Relaxed structures: P42/nmc HgI2(001) on P63/mmc MoSe2(0001)

6 cells of HgI2(001) on 12 of MoSe2(0001), with [120] along [11-20]; the film is strained by +2.4% and −4.4% in the plane and +1.7% along its normal. The learned potential PET-MAD placed the film on the substrate, for up to three pairs of terminations. DFT then relaxed up to 6 Å on each side of the interface, with the rest of the substrate held and the rest of the film rigid, and the same atoms of each slab alone.

The interface (24 Hg, 48 I, 48 Mo and 96 Se atoms), relaxed in r2SCAN+rVV10:
216
Lattice="-9.9299 0 0 3.31 -11.466 0 0 0 64" pbc="T T F"
Se -4.96 -10.511 7.403
Se -1.65 -10.511 7.403
Se 1.66 -10.511 7.403
Se -6.615 -7.644 7.403
Se -3.305 -7.644 7.403
Se 0.005 -7.644 7.403
Se -8.27 -4.778 7.403
Se -4.96 -4.778 7.403
Se -1.65 -4.778 7.403
Se -6.615 -1.911 7.403
Se -3.305 -1.911 7.403
Se 0.005 -1.911 7.403
Mo -6.617 -9.556 9.058
Mo -3.307 -9.556 9.058
Mo 0.003 -9.556 9.058
Mo -4.962 -6.689 9.058
Mo -1.652 -6.689 9.058
Mo 1.658 -6.689 9.058
Mo -6.617 -3.823 9.058
Mo -3.307 -3.823 9.058
Mo 0.003 -3.823 9.058
Mo -8.272 -0.956 9.058
Mo -4.962 -0.956 9.058
Mo -1.652 -0.956 9.058
Se -4.962 -10.512 10.707
Se -1.653 -10.512 10.707
Se 1.657 -10.512 10.707
Se -6.618 -7.646 10.707
Se -3.308 -7.646 10.707
Se 0.002 -7.646 10.707
Se -8.273 -4.779 10.707
Se -4.962 -4.779 10.707
Se -1.653 -4.779 10.707
Se -6.617 -1.913 10.707
Se -3.307 -1.913 10.707
Se 0.002 -1.913 10.707
Se -6.62 -9.555 13.991
Se -3.31 -9.555 13.991
Se 0 -9.555 13.991
Se -4.965 -6.688 13.991
Se -1.655 -6.688 13.991
Se 1.655 -6.688 13.991
Se -6.62 -3.822 13.991
Se -3.31 -3.822 13.991
Se 0 -3.822 13.991
Se -8.275 -0.956 13.991
Se -4.965 -0.956 13.991
Se -1.655 -0.956 13.991
Mo -4.965 -10.51 15.651
Mo -1.655 -10.51 15.651
Mo 1.655 -10.51 15.651
Mo -6.62 -7.644 15.651
Mo -3.31 -7.644 15.651
Mo 0 -7.644 15.651
Mo -8.275 -4.777 15.651
Mo -4.965 -4.777 15.651
Mo -1.655 -4.777 15.651
Mo -6.62 -1.911 15.651
Mo -3.31 -1.911 15.651
Mo 0 -1.911 15.651
Se -6.62 -9.555 17.31
Se -3.31 -9.555 17.31
Se 0 -9.555 17.31
Se -4.965 -6.688 17.31
Se -1.655 -6.688 17.31
Se 1.655 -6.688 17.31
Se -6.62 -3.822 17.31
Se -3.31 -3.822 17.31
Se 0 -3.822 17.31
Se -8.275 -0.956 17.31
Se -4.965 -0.956 17.31
Se -1.655 -0.956 17.31
Se -4.965 -10.51 20.554
Se -1.655 -10.51 20.554
Se 1.655 -10.51 20.554
Se -6.62 -7.644 20.554
Se -3.31 -7.644 20.554
Se 0 -7.644 20.554
Se -8.275 -4.777 20.554
Se -4.965 -4.777 20.554
Se -1.655 -4.777 20.554
Se -6.62 -1.911 20.554
Se -3.31 -1.911 20.554
Se 0 -1.911 20.554
Mo -6.62 -9.555 22.214
Mo -3.31 -9.555 22.214
Mo 0 -9.555 22.214
Mo -4.965 -6.688 22.214
Mo -1.655 -6.688 22.214
Mo 1.655 -6.688 22.214
Mo -6.62 -3.822 22.214
Mo -3.31 -3.822 22.214
Mo 0 -3.822 22.214
Mo -8.275 -0.956 22.214
Mo -4.965 -0.956 22.214
Mo -1.655 -0.956 22.214
Se -4.965 -10.51 23.873
Se -1.655 -10.51 23.873
Se 1.655 -10.51 23.873
Se -6.62 -7.644 23.873
Se -3.31 -7.644 23.873
Se 0 -7.644 23.873
Se -8.275 -4.777 23.873
Se -4.965 -4.777 23.873
Se -1.655 -4.777 23.873
Se -6.62 -1.911 23.873
Se -3.31 -1.911 23.873
Se 0 -1.911 23.873
Se -6.614 -9.555 27.136
Se -3.313 -9.551 27.133
Se 0.005 -9.555 27.123
Se -4.965 -6.686 27.14
Se -1.663 -6.68 27.137
Se 1.658 -6.684 27.133
Se -6.622 -3.822 27.142
Se -3.309 -3.823 27.143
Se -0.002 -3.82 27.148
Se -8.274 -0.958 27.144
Se -4.965 -0.96 27.132
Se -1.649 -0.959 27.139
Mo -4.963 -10.51 28.796
Mo -1.653 -10.509 28.78
Mo 1.66 -10.51 28.789
Mo -6.619 -7.646 28.794
Mo -3.311 -7.643 28.798
Mo -0.004 -7.641 28.779
Mo -8.276 -4.777 28.799
Mo -4.968 -4.777 28.798
Mo -1.656 -4.776 28.806
Mo -6.616 -1.912 28.799
Mo -3.309 -1.908 28.793
Mo 0.002 -1.91 28.805
Se -3.301 -9.56 30.445
Se 0.001 -9.549 30.422
Se 1.647 -6.698 30.436
Se -4.959 -0.944 30.446
Se -6.62 -9.555 30.457
Se -4.967 -6.687 30.456
Se -1.653 -6.694 30.456
Se -6.622 -3.824 30.459
Se -3.317 -3.816 30.453
Se 0.002 -3.821 30.466
Se -8.265 -0.953 30.454
Se -1.659 -0.951 30.454
I -0.133 -9.833 34.041
I -4.265 -8.46 33.999
I -7.809 -5.983 34.025
I -2.003 -4.681 33.992
I -5.623 -2.187 33.987
I 0.14 -0.823 33.998
Hg -5.371 -10.467 35.768
Hg 1.055 -7.845 35.78
Hg -3.166 -6.643 35.781
Hg -6.656 -4.011 35.798
Hg -0.95 -2.836 35.771
Hg -4.472 -0.236 35.804
I -3.283 -11.07 37.559
I -7.134 -9.167 37.558
I -1.059 -7.237 37.558
I -4.917 -5.34 37.572
I -8.78 -3.409 37.562
I -2.72 -1.551 37.566
I -0.241 -10.115 40.342
I -4.102 -8.204 40.342
I -7.964 -6.293 40.342
I -1.896 -4.382 40.342
I -5.757 -2.471 40.342
I -9.619 -0.56 40.342
Hg 1.689 -11.063 42.164
Hg -2.172 -9.152 42.164
Hg -6.034 -7.241 42.164
Hg 0.034 -5.33 42.164
Hg -3.828 -3.419 42.164
Hg -7.689 -1.508 42.164
I -3.268 -11.071 43.929
I -7.129 -9.16 43.929
I -1.061 -7.249 43.929
I -4.923 -5.338 43.929
I -8.784 -3.427 43.929
I -2.716 -1.516 43.929
I -0.252 -10.105 46.736
I -4.114 -8.194 46.736
I -7.976 -6.283 46.736
I -1.907 -4.372 46.736
I -5.769 -2.461 46.736
I -9.631 -0.55 46.736
Hg -5.201 -10.114 48.499
Hg 0.868 -8.204 48.499
Hg -2.994 -6.293 48.499
Hg -6.856 -4.381 48.499
Hg -0.787 -2.47 48.499
Hg -4.649 -0.559 48.499
I -3.273 -11.06 50.321
I -7.135 -9.149 50.321
I -1.066 -7.238 50.321
I -4.928 -5.327 50.321
I -8.79 -3.416 50.321
I -2.721 -1.505 50.321
I -0.249 -10.11 53.053
I -4.111 -8.199 53.053
I -7.973 -6.288 53.053
I -1.904 -4.377 53.053
I -5.766 -2.466 53.053
I -9.628 -0.555 53.053
Hg 1.686 -11.048 54.872
Hg -2.176 -9.137 54.872
Hg -6.038 -7.226 54.872
Hg 0.031 -5.315 54.872
Hg -3.831 -3.404 54.872
Hg -7.693 -1.493 54.872
I -3.273 -11.059 56.632
I -7.134 -9.148 56.632
I -1.066 -7.237 56.632
I -4.928 -5.326 56.632
I -8.789 -3.415 56.632
I -2.721 -1.504 56.632

The strained slab of P42/nmc HgI2(001) alone (24 Hg and 48 I atoms), relaxed in r2SCAN+rVV10:
72
Lattice="-9.9299 0 0 3.31 -11.466 0 0 0 35.84" pbc="T T F"
I -0.13 -9.834 6.626
I -4.233 -8.464 6.623
I -7.851 -6.012 6.626
I -2.026 -4.644 6.624
I -5.649 -2.192 6.626
I 0.178 -0.819 6.625
Hg -5.36 -10.456 8.399
Hg 1.044 -7.87 8.399
Hg -3.152 -6.635 8.4
Hg -6.68 -4.05 8.401
Hg -0.947 -2.814 8.4
Hg -4.473 -0.229 8.4
I -3.266 -11.064 10.189
I -7.134 -9.165 10.189
I -1.058 -7.24 10.191
I -4.925 -5.344 10.19
I -8.785 -3.423 10.191
I -2.719 -1.523 10.191
I -0.242 -10.118 12.927
I -4.104 -8.207 12.927
I -7.966 -6.296 12.927
I -1.897 -4.385 12.927
I -5.759 -2.474 12.927
I -9.621 -0.563 12.927
Hg 1.688 -11.066 14.749
Hg -2.174 -9.155 14.749
Hg -6.036 -7.244 14.749
Hg 0.033 -5.333 14.749
Hg -3.829 -3.422 14.749
Hg -7.691 -1.511 14.749
I -3.269 -11.073 16.514
I -7.131 -9.162 16.514
I -1.063 -7.251 16.514
I -4.924 -5.34 16.514
I -8.786 -3.429 16.514
I -2.718 -1.518 16.514
I -0.254 -10.107 19.321
I -4.116 -8.196 19.321
I -7.977 -6.285 19.321
I -1.909 -4.374 19.321
I -5.771 -2.463 19.321
I -9.632 -0.552 19.321
Hg -5.202 -10.117 21.083
Hg 0.866 -8.206 21.083
Hg -2.996 -6.295 21.083
Hg -6.857 -4.384 21.083
Hg -0.789 -2.473 21.083
Hg -4.651 -0.562 21.083
I -3.275 -11.062 22.906
I -7.136 -9.151 22.906
I -1.068 -7.24 22.906
I -4.93 -5.329 22.906
I -8.791 -3.418 22.906
I -2.723 -1.507 22.906
I -0.251 -10.113 25.638
I -4.113 -8.202 25.638
I -7.974 -6.291 25.638
I -1.906 -4.38 25.638
I -5.768 -2.469 25.638
I -9.629 -0.558 25.638
Hg 1.684 -11.05 27.456
Hg -2.178 -9.139 27.456
Hg -6.039 -7.228 27.456
Hg 0.029 -5.317 27.456
Hg -3.833 -3.406 27.456
Hg -7.694 -1.495 27.456
I -3.274 -11.062 29.216
I -7.136 -9.151 29.216
I -1.068 -7.24 29.216
I -4.929 -5.329 29.216
I -8.791 -3.418 29.216
I -2.723 -1.507 29.216
